Relaxed structures from a DFT study of MoCl5 adsorbed on Si-terminated tetragonal MoSi2(112) precovered with 19.4 Mo per nm²

They can include metastable forms and reference structures, such as a clean host or a free molecule. Learned potentials proposed many of the starting structures, and made any amorphous part.

A slab (Cl5Mo49Si60), relaxed in rev-vdW-DF2 with the first 48 atoms held:
114
Lattice="12.8556 0 0 -3.222 9.6417 0 0 0 27.5" pbc="T T F"
Si 3.178 3.18 6
Si 9.606 3.18 6
Si -0.039 6.394 6
Si 6.389 6.394 6
Si 3.172 9.608 6
Si 9.6 9.608 6
Si 5.609 2.397 6.673
Si 12.036 2.397 6.673
Si 2.392 5.611 6.673
Si 8.82 5.611 6.673
Si -0.825 8.825 6.673
Si 5.603 8.825 6.673
Mo 1.581 1.583 7.321
Mo 8.009 1.583 7.321
Mo 4.793 4.797 7.321
Mo 11.22 4.797 7.321
Mo 1.576 8.011 7.321
Mo 8.004 8.011 7.321
Si 3.982 0.769 7.968
Si 10.41 0.769 7.968
Si 0.765 3.983 7.968
Si 7.193 3.983 7.968
Si 3.977 7.197 7.968
Si 10.404 7.197 7.968
Si 3.196 3.199 8.641
Si 9.624 3.199 8.641
Si -0.02 6.413 8.641
Si 6.407 6.413 8.641
Si 3.191 9.627 8.641
Si 9.619 9.627 8.641
Mo 5.597 2.385 9.289
Mo 12.024 2.385 9.289
Mo 2.38 5.599 9.289
Mo 8.808 5.599 9.289
Mo -0.836 8.813 9.289
Mo 5.591 8.813 9.289
Si 1.57 1.571 9.937
Si 7.997 1.571 9.937
Si 4.781 4.785 9.937
Si 11.209 4.785 9.937
Si 1.564 7.999 9.937
Si 7.992 7.999 9.937
Si 4 0.787 10.609
Si 10.428 0.787 10.609
Si 0.784 4.001 10.609
Si 7.212 4.001 10.609
Si 3.995 7.215 10.609
Si 10.423 7.215 10.609
Mo 3.187 3.183 11.278
Mo 9.613 3.191 11.268
Mo -0.029 6.414 11.286
Mo 6.396 6.394 11.284
Mo 3.184 9.612 11.268
Mo 9.604 9.622 11.288
Si 5.605 2.371 11.893
Si 12.017 2.391 11.93
Si 2.377 5.579 11.945
Si 8.805 5.611 11.905
Si -0.846 8.825 11.93
Si 5.587 8.793 11.917
Si 11.217 4.816 12.536
Si 1.563 1.6 12.607
Si 8.04 1.571 12.564
Si 4.809 4.781 12.561
Si 1.606 8.025 12.579
Si 7.995 8.019 12.585
Mo 4.006 0.781 13.205
Mo 10.425 0.781 13.184
Mo 0.775 4.017 13.235
Mo 7.244 3.996 13.194
Mo 3.983 7.178 13.231
Mo 10.401 7.256 13.212
Si 3.197 3.17 13.926
Si -0.004 6.432 13.899
Si 3.247 9.617 13.932
Si 9.6 3.16 13.965
Si 6.377 6.388 14
Si 9.569 9.626 13.983
Si 5.803 2.366 14.496
Si -0.839 2.526 14.637
Si 8.818 5.702 14.568
Si 5.619 8.801 14.557
Si -0.789 8.931 14.692
Si 2.353 5.58 14.801
Mo 4.933 4.667 15.139
Mo 11.184 4.941 15.072
Mo 8.094 1.476 15.222
Mo 1.509 1.717 15.243
Mo 7.96 7.986 15.241
Mo 1.638 8.197 15.178
Mo 4.017 1.282 15.935
Mo 7.567 3.886 15.933
Mo 10.626 0.841 15.969
Mo 4.108 7.047 16.043
Mo -2.418 7.313 16.021
Mo 0.67 4.151 16.173
Mo 0.012 6.771 16.499
Mo 10.289 3.201 16.649
Mo 0.212 0.044 16.694
Mo 3.15 3.9 16.705
Mo 6.454 6.306 16.815
Mo 3.15 9.419 16.912
Mo 5.907 2.378 17.061
Mo 5.819 9.018 17.143
Mo 8.974 5.639 17.177
Mo -0.511 9.194 17.234
Mo -0.307 2.288 17.49
Mo 2.298 6.445 17.548
Mo 4.914 7.131 18.833
Cl 3.516 4.755 18.957
Cl 7.478 6.166 19.102
Cl 2.719 8.332 19.151
Cl 5.963 9.239 19.499
Cl 4.861 6.558 21.143

A slab (Cl5Mo49Si60), relaxed in rev-vdW-DF2 with the first 48 atoms held:
114
Lattice="12.8556 0 0 -3.222 9.6417 0 0 0 27.5" pbc="T T F"
Si 3.178 3.18 6
Si 9.606 3.18 6
Si -0.039 6.394 6
Si 6.389 6.394 6
Si 3.172 9.608 6
Si 9.6 9.608 6
Si 5.609 2.397 6.673
Si 12.036 2.397 6.673
Si 2.392 5.611 6.673
Si 8.82 5.611 6.673
Si -0.825 8.825 6.673
Si 5.603 8.825 6.673
Mo 1.581 1.583 7.321
Mo 8.009 1.583 7.321
Mo 4.793 4.797 7.321
Mo 11.22 4.797 7.321
Mo 1.576 8.011 7.321
Mo 8.004 8.011 7.321
Si 3.982 0.769 7.968
Si 10.41 0.769 7.968
Si 0.765 3.983 7.968
Si 7.193 3.983 7.968
Si 3.977 7.197 7.968
Si 10.404 7.197 7.968
Si 3.196 3.199 8.641
Si 9.624 3.199 8.641
Si -0.02 6.413 8.641
Si 6.407 6.413 8.641
Si 3.191 9.627 8.641
Si 9.619 9.627 8.641
Mo 5.597 2.385 9.289
Mo 12.024 2.385 9.289
Mo 2.38 5.599 9.289
Mo 8.808 5.599 9.289
Mo -0.836 8.813 9.289
Mo 5.591 8.813 9.289
Si 1.57 1.571 9.937
Si 7.997 1.571 9.937
Si 4.781 4.785 9.937
Si 11.209 4.785 9.937
Si 1.564 7.999 9.937
Si 7.992 7.999 9.937
Si 4 0.787 10.609
Si 10.428 0.787 10.609
Si 0.784 4.001 10.609
Si 7.212 4.001 10.609
Si 3.995 7.215 10.609
Si 10.423 7.215 10.609
Mo 3.183 3.199 11.296
Mo 9.619 3.171 11.257
Mo -0.017 6.395 11.264
Mo 6.378 6.409 11.263
Mo 3.194 9.606 11.28
Mo 9.605 9.639 11.264
Si 5.61 2.38 11.934
Si 8.786 5.585 11.893
Si 5.587 8.809 11.939
Si 12.029 2.382 11.95
Si 2.368 5.598 11.955
Si -0.833 8.815 11.985
Si 11.224 4.8 12.548
Si 8.005 8.037 12.545
Si 1.589 1.589 12.617
Si 8.048 1.581 12.573
Si 4.815 4.802 12.589
Si 1.571 8.016 12.589
Mo 10.373 7.187 13.059
Mo 4.066 0.814 13.208
Mo 7.213 3.992 13.169
Mo 10.443 0.798 13.26
Mo 0.77 4.016 13.276
Mo 4 7.201 13.265
Si 3.14 3.236 13.895
Si 9.615 3.22 13.932
Si 6.421 6.424 13.893
Si -0.11 6.467 13.932
Si -3.166 9.575 13.919
Si 3.254 9.563 13.906
Si 8.902 5.801 14.522
Si 5.803 2.432 14.589
Si 11.974 2.516 14.712
Si 5.641 8.805 14.681
Si 2.554 5.557 14.781
Mo 11.127 4.916 15.129
Mo 8.038 8.022 15.13
Mo 1.459 1.632 15.223
Mo 8.125 1.573 15.177
Mo 5.031 4.812 15.203
Mo 1.596 7.877 15.167
Si 3.287 0.038 15.35
Mo -1.756 7.967 15.503
Mo 7.808 4.064 15.964
Mo 10.619 0.814 16.104
Mo 3.847 2.359 16.215
Mo 0.793 4.301 16.187
Mo 4.154 7.274 16.207
Mo 5.819 0.317 16.409
Mo 6.643 6.322 16.526
Mo 10.633 3.163 16.848
Mo 9.61 6.488 17.068
Mo 4.945 9.414 17.103
Mo 6.182 2.794 17.157
Mo 3.13 4.599 17.154
Mo 9.614 9.124 17.25
Mo 0.099 2.13 17.296
Mo -0.631 6.483 17.286
Mo 1.983 6.779 17.429
Mo -0.487 9.199 17.618
Cl 8.325 7.717 18.893
Cl 10.805 5.23 18.976
Mo -2.062 7.72 19.167
Cl 1.201 0.727 19.282
Cl 0.562 7.753 19.398
Cl -2.211 7.641 21.528

A slab (Cl5Mo49Si60), relaxed in rev-vdW-DF2 with the first 48 atoms held:
114
Lattice="12.8556 0 0 -3.222 9.6417 0 0 0 27.5" pbc="T T F"
Si 3.178 3.18 6
Si 9.606 3.18 6
Si -0.039 6.394 6
Si 6.389 6.394 6
Si 3.172 9.608 6
Si 9.6 9.608 6
Si 5.609 2.397 6.673
Si 12.036 2.397 6.673
Si 2.392 5.611 6.673
Si 8.82 5.611 6.673
Si -0.825 8.825 6.673
Si 5.603 8.825 6.673
Mo 1.581 1.583 7.321
Mo 8.009 1.583 7.321
Mo 4.793 4.797 7.321
Mo 11.22 4.797 7.321
Mo 1.576 8.011 7.321
Mo 8.004 8.011 7.321
Si 3.982 0.769 7.968
Si 10.41 0.769 7.968
Si 0.765 3.983 7.968
Si 7.193 3.983 7.968
Si 3.977 7.197 7.968
Si 10.404 7.197 7.968
Si 3.196 3.199 8.641
Si 9.624 3.199 8.641
Si -0.02 6.413 8.641
Si 6.407 6.413 8.641
Si 3.191 9.627 8.641
Si 9.619 9.627 8.641
Mo 5.597 2.385 9.289
Mo 12.024 2.385 9.289
Mo 2.38 5.599 9.289
Mo 8.808 5.599 9.289
Mo -0.836 8.813 9.289
Mo 5.591 8.813 9.289
Si 1.57 1.571 9.937
Si 7.997 1.571 9.937
Si 4.781 4.785 9.937
Si 11.209 4.785 9.937
Si 1.564 7.999 9.937
Si 7.992 7.999 9.937
Si 4 0.787 10.609
Si 10.428 0.787 10.609
Si 0.784 4.001 10.609
Si 7.212 4.001 10.609
Si 3.995 7.215 10.609
Si 10.423 7.215 10.609
Mo 3.183 3.185 11.279
Mo 9.613 3.188 11.269
Mo -0.027 6.4 11.284
Mo 6.389 6.402 11.258
Mo 3.185 9.605 11.28
Mo 9.609 9.627 11.274
Si 5.596 2.376 11.9
Si 12.019 2.389 11.935
Si 8.797 5.606 11.909
Si -0.841 8.807 11.937
Si 5.581 8.801 11.919
Si 2.37 5.587 11.951
Si 11.222 4.818 12.548
Si 8.007 8.026 12.522
Si 1.588 1.604 12.598
Si 8.023 1.569 12.578
Si 4.799 4.786 12.571
Si 1.594 8.028 12.582
Mo 4.002 0.791 13.197
Mo 10.431 0.795 13.214
Mo 7.228 4.001 13.172
Mo 3.996 7.193 13.247
Mo 10.4 7.241 13.221
Mo 0.78 4.01 13.256
Si 12.847 0.01 13.946
Si 9.568 3.176 13.943
Si 6.375 6.402 13.935
Si 3.18 3.21 13.97
Si 0.001 6.42 13.989
Si 3.2 9.59 13.985
Si 5.805 2.386 14.5
Si 8.769 5.687 14.583
Si -0.808 8.838 14.647
Si 5.589 8.815 14.572
Si 12.01 2.518 14.688
Si 2.444 5.609 14.733
Mo 11.14 4.935 15.084
Mo 8.004 8.106 15.084
Mo 8.076 1.498 15.228
Mo 1.498 1.668 15.247
Mo 4.965 4.706 15.172
Mo 1.608 8.071 15.171
Mo 3.963 1.303 15.885
Mo 10.521 0.776 16.017
Mo 7.53 3.946 15.993
Mo 4.264 7.036 16.083
Mo 10.275 7.293 16.126
Mo 0.813 4.159 16.169
Mo 10.165 3.174 16.62
Mo 7.164 6.299 16.627
Mo 0.132 0.032 16.738
Mo -0.24 6.498 16.739
Mo 3.074 9.503 16.792
Mo 3.17 4.223 16.92
Mo 5.772 2.433 17.104
Mo 5.678 8.836 17.128
Mo -0.284 9.021 17.161
Mo -0.359 2.274 17.399
Mo 2.149 6.57 17.429
Mo 9.472 5.422 17.462
Mo 4.852 0.585 18.85
Cl 7.697 0.199 18.949
Cl 4.274 3.199 18.934
Cl 2.459 0.385 19.306
Cl 2.022 7.717 19.517
Cl 5.279 0.913 21.145

A slab (Cl5Mo49Si60), relaxed in rev-vdW-DF2 with the first 48 atoms held:
114
Lattice="12.8556 0 0 -3.222 9.6417 0 0 0 27.5" pbc="T T F"
Si 3.178 3.18 6
Si 9.606 3.18 6
Si -0.039 6.394 6
Si 6.389 6.394 6
Si 3.172 9.608 6
Si 9.6 9.608 6
Si 5.609 2.397 6.673
Si 12.036 2.397 6.673
Si 2.392 5.611 6.673
Si 8.82 5.611 6.673
Si -0.825 8.825 6.673
Si 5.603 8.825 6.673
Mo 1.581 1.583 7.321
Mo 8.009 1.583 7.321
Mo 4.793 4.797 7.321
Mo 11.22 4.797 7.321
Mo 1.576 8.011 7.321
Mo 8.004 8.011 7.321
Si 3.982 0.769 7.968
Si 10.41 0.769 7.968
Si 0.765 3.983 7.968
Si 7.193 3.983 7.968
Si 3.977 7.197 7.968
Si 10.404 7.197 7.968
Si 3.196 3.199 8.641
Si 9.624 3.199 8.641
Si -0.02 6.413 8.641
Si 6.407 6.413 8.641
Si 3.191 9.627 8.641
Si 9.619 9.627 8.641
Mo 5.597 2.385 9.289
Mo 12.024 2.385 9.289
Mo 2.38 5.599 9.289
Mo 8.808 5.599 9.289
Mo -0.836 8.813 9.289
Mo 5.591 8.813 9.289
Si 1.57 1.571 9.937
Si 7.997 1.571 9.937
Si 4.781 4.785 9.937
Si 11.209 4.785 9.937
Si 1.564 7.999 9.937
Si 7.992 7.999 9.937
Si 4 0.787 10.609
Si 10.428 0.787 10.609
Si 0.784 4.001 10.609
Si 7.212 4.001 10.609
Si 3.995 7.215 10.609
Si 10.423 7.215 10.609
Mo 3.18 3.184 11.275
Mo 9.623 3.195 11.284
Mo -0.021 6.409 11.265
Mo 6.388 6.392 11.263
Mo 3.186 9.617 11.269
Mo 9.61 9.628 11.29
Si 5.598 2.374 11.93
Si 12.015 2.388 11.94
Si 2.386 5.58 11.93
Si 8.79 5.592 11.911
Si -0.836 8.823 11.921
Si 5.575 8.79 11.926
Si 1.615 8.02 12.53
Si 7.976 8.017 12.549
Si 1.582 1.597 12.591
Si 8.03 1.588 12.567
Si 4.815 4.781 12.579
Si 11.22 4.833 12.556
Mo 4.012 0.773 13.234
Mo 10.416 0.769 13.192
Mo 7.228 3.976 13.234
Mo 4.003 7.178 13.237
Mo 10.393 7.239 13.155
Mo 0.77 4.02 13.261
Si 6.446 0 13.942
Si 3.222 3.142 13.918
Si 0.055 6.445 13.867
Si 9.558 9.628 13.934
Si 9.62 3.215 13.996
Si 6.379 6.375 13.978
Si 8.844 5.697 14.528
Si -0.689 8.899 14.628
Si 5.552 8.851 14.607
Si 5.604 2.29 14.698
Si -0.759 2.523 14.661
Si 2.418 5.529 14.708
Mo -1.562 5.077 15.114
Mo 1.716 8.021 15.075
Mo 7.877 7.993 15.148
Mo 1.621 1.626 15.225
Mo 8.089 1.561 15.18
Mo 4.895 4.737 15.165
Mo -2.555 7.743 15.884
Mo 10.687 0.821 15.973
Mo 7.447 3.932 16.009
Mo 4.056 7.099 16.103
Mo 0.643 4.142 16.187
Mo 3.935 0.675 16.265
Mo 3.166 3.581 16.528
Mo -0.191 7.076 16.511
Mo 10.321 3.254 16.585
Mo 3.349 9.543 16.777
Mo 8.926 5.813 17.035
Mo 6.588 6.37 17.009
Mo -0.134 1.867 17.213
Mo 5.497 2.654 17.216
Mo 2.014 6.168 17.226
Mo 5.758 9.084 17.251
Mo -1.53 9.468 17.366
Mo 8.439 8.686 17.705
Mo 8.338 2.031 17.76
Cl 4.96 0.42 18.557
Cl 9.826 4.175 18.802
Cl 6.578 7.673 19.155
Cl 0.266 0.512 19.298
Cl 6.727 2.973 19.368

A slab (Cl5Mo49Si60), relaxed in rev-vdW-DF2 with the first 48 atoms held:
114
Lattice="12.8556 0 0 -3.222 9.6417 0 0 0 27.5" pbc="T T F"
Si 3.178 3.18 6
Si 9.606 3.18 6
Si -0.039 6.394 6
Si 6.389 6.394 6
Si 3.172 9.608 6
Si 9.6 9.608 6
Si 5.609 2.397 6.673
Si 12.036 2.397 6.673
Si 2.392 5.611 6.673
Si 8.82 5.611 6.673
Si -0.825 8.825 6.673
Si 5.603 8.825 6.673
Mo 1.581 1.583 7.321
Mo 8.009 1.583 7.321
Mo 4.793 4.797 7.321
Mo 11.22 4.797 7.321
Mo 1.576 8.011 7.321
Mo 8.004 8.011 7.321
Si 3.982 0.769 7.968
Si 10.41 0.769 7.968
Si 0.765 3.983 7.968
Si 7.193 3.983 7.968
Si 3.977 7.197 7.968
Si 10.404 7.197 7.968
Si 3.196 3.199 8.641
Si 9.624 3.199 8.641
Si -0.02 6.413 8.641
Si 6.407 6.413 8.641
Si 3.191 9.627 8.641
Si 9.619 9.627 8.641
Mo 5.597 2.385 9.289
Mo 12.024 2.385 9.289
Mo 2.38 5.599 9.289
Mo 8.808 5.599 9.289
Mo -0.836 8.813 9.289
Mo 5.591 8.813 9.289
Si 1.57 1.571 9.937
Si 7.997 1.571 9.937
Si 4.781 4.785 9.937
Si 11.209 4.785 9.937
Si 1.564 7.999 9.937
Si 7.992 7.999 9.937
Si 4 0.787 10.609
Si 10.428 0.787 10.609
Si 0.784 4.001 10.609
Si 7.212 4.001 10.609
Si 3.995 7.215 10.609
Si 10.423 7.215 10.609
Mo 3.192 3.189 11.266
Mo 9.605 3.181 11.268
Mo -0.033 6.409 11.271
Mo 6.404 6.401 11.273
Mo 3.176 9.611 11.285
Mo 9.61 9.623 11.274
Si 5.599 2.364 11.921
Si 12.012 2.387 11.92
Si 2.368 5.592 11.948
Si 8.802 5.597 11.915
Si 5.582 8.806 11.914
Si -0.835 8.805 11.95
Si 4.81 4.795 12.548
Si 11.223 4.81 12.525
Si 1.593 1.605 12.554
Si 8.008 1.563 12.593
Si 1.596 8.02 12.601
Si 8.016 8.02 12.564
Mo 10.43 0.789 13.214
Mo 0.761 4.015 13.196
Mo 7.222 3.987 13.194
Mo 4.009 7.192 13.222
Mo 10.414 7.221 13.214
Mo 4.001 0.79 13.257
Si -0.005 0.015 13.926
Si 3.242 3.206 13.902
Si 6.39 6.431 13.94
Si 9.549 3.157 13.96
Si -0.002 6.421 13.975
Si 3.194 9.562 14.041
Si 5.712 2.354 14.568
Si 11.987 2.499 14.629
Si 8.798 5.704 14.615
Si 5.625 8.82 14.556
Si 2.41 5.614 14.717
Si -0.795 8.881 14.733
Mo 1.531 1.787 15.118
Mo 4.952 4.746 15.117
Mo 11.144 4.883 15.053
Mo 1.602 8.02 15.204
Mo 8.053 8.083 15.162
Mo 8.054 1.472 15.268
Mo 10.583 0.783 15.99
Mo 3.891 1.133 16.04
Mo 7.445 3.908 15.975
Mo 0.726 4.14 16.063
Mo 4.166 7.055 16.071
Mo -2.385 7.29 16.086
Mo 0.503 0.054 16.602
Mo 10.125 3.131 16.645
Mo 3.102 3.907 16.648
Mo 6.963 6.289 16.635
Mo -0.213 6.429 16.746
Mo 3.133 9.574 16.94
Mo 5.679 2.551 17.123
Mo 5.699 8.813 17.097
Mo -0.311 2.226 17.327
Mo 9.416 5.363 17.275
Mo 0.13 8.73 17.383
Mo 2.329 6.494 17.631
Mo 3.889 7.991 18.817
Cl 6.372 7.186 18.881
Cl 3.232 4.532 18.964
Cl 6.409 1.414 19.065
Cl 1.315 8.193 19.465
Cl 4.163 8.141 21.141

A slab (Mo48Si60), relaxed in rev-vdW-DF2 with the first 48 atoms held:
108
Lattice="12.8556 0 0 -3.222 9.6417 0 0 0 27.5" pbc="T T F"
Si 3.178 3.18 6
Si 9.606 3.18 6
Si -0.039 6.394 6
Si 6.389 6.394 6
Si 3.172 9.608 6
Si 9.6 9.608 6
Si 5.609 2.397 6.673
Si 12.036 2.397 6.673
Si 2.392 5.611 6.673
Si 8.82 5.611 6.673
Si -0.825 8.825 6.673
Si 5.603 8.825 6.673
Mo 1.581 1.583 7.321
Mo 8.009 1.583 7.321
Mo 4.793 4.797 7.321
Mo 11.22 4.797 7.321
Mo 1.576 8.011 7.321
Mo 8.004 8.011 7.321
Si 3.982 0.769 7.968
Si 10.41 0.769 7.968
Si 0.765 3.983 7.968
Si 7.193 3.983 7.968
Si 3.977 7.197 7.968
Si 10.404 7.197 7.968
Si 3.196 3.199 8.641
Si 9.624 3.199 8.641
Si -0.02 6.413 8.641
Si 6.407 6.413 8.641
Si 3.191 9.627 8.641
Si 9.619 9.627 8.641
Mo 5.597 2.385 9.289
Mo 12.024 2.385 9.289
Mo 2.38 5.599 9.289
Mo 8.808 5.599 9.289
Mo -0.836 8.813 9.289
Mo 5.591 8.813 9.289
Si 1.57 1.571 9.937
Si 7.997 1.571 9.937
Si 4.781 4.785 9.937
Si 11.209 4.785 9.937
Si 1.564 7.999 9.937
Si 7.992 7.999 9.937
Si 4 0.787 10.609
Si 10.428 0.787 10.609
Si 0.784 4.001 10.609
Si 7.212 4.001 10.609
Si 3.995 7.215 10.609
Si 10.423 7.215 10.609
Mo 9.611 9.636 11.249
Mo 3.181 3.193 11.295
Mo 9.616 3.174 11.269
Mo -0.014 6.399 11.25
Mo 6.379 6.406 11.267
Mo 3.186 9.616 11.286
Si 8.787 5.59 11.876
Si 5.579 2.36 11.97
Si 12.024 2.369 11.952
Si 2.366 5.6 11.961
Si -0.821 8.821 11.971
Si 5.579 8.8 11.952
Si 11.235 4.804 12.51
Si 8.001 8.038 12.505
Si 1.612 1.578 12.607
Si 8.043 1.582 12.585
Si 4.805 4.81 12.591
Si 1.573 8.036 12.591
Mo 10.372 7.207 13.058
Mo 7.221 4.01 13.192
Mo 4.027 0.791 13.31
Mo 10.451 0.771 13.26
Mo 0.763 4.015 13.293
Mo 4 7.214 13.264
Si 9.583 3.213 13.947
Si 3.148 3.262 13.88
Si 6.424 6.399 13.937
Si -0.047 6.497 13.855
Si -3.134 9.616 13.864
Si 3.256 9.576 13.89
Si 8.933 5.773 14.463
Si 5.754 2.487 14.608
Si 11.929 2.427 14.71
Si 5.586 8.756 14.742
Si 2.423 5.551 14.813
Mo 11.204 4.926 15.051
Mo 8.1 8.074 15.079
Mo 1.477 1.646 15.178
Mo 8.075 1.633 15.191
Mo 4.93 4.841 15.193
Mo 1.612 7.945 15.152
Mo -1.687 7.908 15.456
Si 3.292 0.099 15.789
Mo 7.634 4.229 15.996
Mo 10.383 0.686 16.16
Mo 3.785 2.509 16.218
Mo 0.799 4.018 16.241
Mo 4.04 7.233 16.219
Mo 5.828 0.437 16.327
Mo 6.574 6.802 16.583
Mo 10.296 3.238 16.658
Mo 9.38 6.423 16.939
Mo 9.544 9.085 17.028
Mo -0.247 1.981 17.21
Mo 6.234 2.837 17.2
Mo 3.138 4.638 17.246
Mo 4.918 9.366 17.189
Mo 1.643 6.56 17.318
Mo -1.043 5.779 17.395
Mo -0.38 8.026 17.642
